Relaxed structures: InSe

In InSe, every In atom was replaced by Al or Ga. Each began in the structure of InSe, and the atoms and the lattice relaxed within its symmetry.

InSe (Fm-3m), relaxed in PBEsol (GPAW):
{"group": "Fm-3m", "cell": {"a": 5.797}, "sites": [["In", "4a", 0, 0, 0], ["Se", "4b", 0, 0, 0.5]]}

InSe (Fm-3m), relaxed in rev-vdW-DF2 (Quantum ESPRESSO):
{"group": "Fm-3m", "cell": {"a": 5.869}, "sites": [["In", "4a", 0, 0, 0], ["Se", "4b", 0, 0, 0.5]]}

InSe (Fm-3m), relaxed in SCAN+rVV10 (VASP):
{"group": "Fm-3m", "cell": {"a": 5.841}, "sites": [["In", "4a", 0, 0, 0], ["Se", "4b", 0, 0, 0.5]]}

AlSe (Fm-3m), relaxed in rev-vdW-DF2 (Quantum ESPRESSO):
{"group": "Fm-3m", "cell": {"a": 5.461}, "sites": [["Al", "4a", 0, 0, 0], ["Se", "4b", 0, 0, 0.5]]}

AlSe (Fm-3m), relaxed in SCAN+rVV10 (VASP):
{"group": "Fm-3m", "cell": {"a": 5.42}, "sites": [["Al", "4a", 0, 0, 0], ["Se", "4b", 0, 0, 0.5]]}

AlSe (Fm-3m), relaxed in HSE06 (our DFT code):
{"group": "Fm-3m", "cell": {"a": 5.427}, "sites": [["Al", "4a", 0, 0, 0], ["Se", "4b", 0, 0, 0.5]]}

GaSe (Fm-3m), relaxed in rev-vdW-DF2 (Quantum ESPRESSO):
{"group": "Fm-3m", "cell": {"a": 5.506}, "sites": [["Ga", "4a", 0, 0, 0], ["Se", "4b", 0, 0, 0.5]]}

GaSe (Fm-3m), relaxed in SCAN+rVV10 (VASP):
{"group": "Fm-3m", "cell": {"a": 5.458}, "sites": [["Ga", "4a", 0, 0, 0], ["Se", "4b", 0, 0, 0.5]]}

GaSe (Fm-3m), relaxed in LDA (CP2K):
{"group": "Fm-3m", "cell": {"a": 5.393}, "sites": [["Ga", "4a", 0, 0, 0], ["Se", "4b", 0, 0, 0.5]]}

AlSe (Fm-3m), held on the lattice of InSe, relaxed in r2SCAN (our DFT code):
{"group": "Fm-3m", "cell": {"a": 5.862}, "sites": [["Al", "4a", 0, 0, 0], ["Se", "4b", 0, 0, 0.5]]}

AlSe (Fm-3m), held on the lattice of InSe, relaxed in PBEsol (GPAW):
{"group": "Fm-3m", "cell": {"a": 5.797}, "sites": [["Al", "4a", 0, 0, 0], ["Se", "4b", 0, 0, 0.5]]}

AlSe (Fm-3m), held on the lattice of InSe, relaxed in rev-vdW-DF2 (Quantum ESPRESSO):
{"group": "Fm-3m", "cell": {"a": 5.869}, "sites": [["Al", "4a", 0, 0, 0], ["Se", "4b", 0, 0, 0.5]]}

AlSe (Fm-3m), held on the lattice of InSe, relaxed in SCAN+rVV10 (VASP):
{"group": "Fm-3m", "cell": {"a": 5.842}, "sites": [["Al", "4a", 0, 0, 0], ["Se", "4b", 0, 0, 0.5]]}

AlSe (Fm-3m), held on the lattice of InSe, relaxed in HSE06 (our DFT code):
{"group": "Fm-3m", "cell": {"a": 5.856}, "sites": [["Al", "4a", 0, 0, 0], ["Se", "4b", 0, 0, 0.5]]}
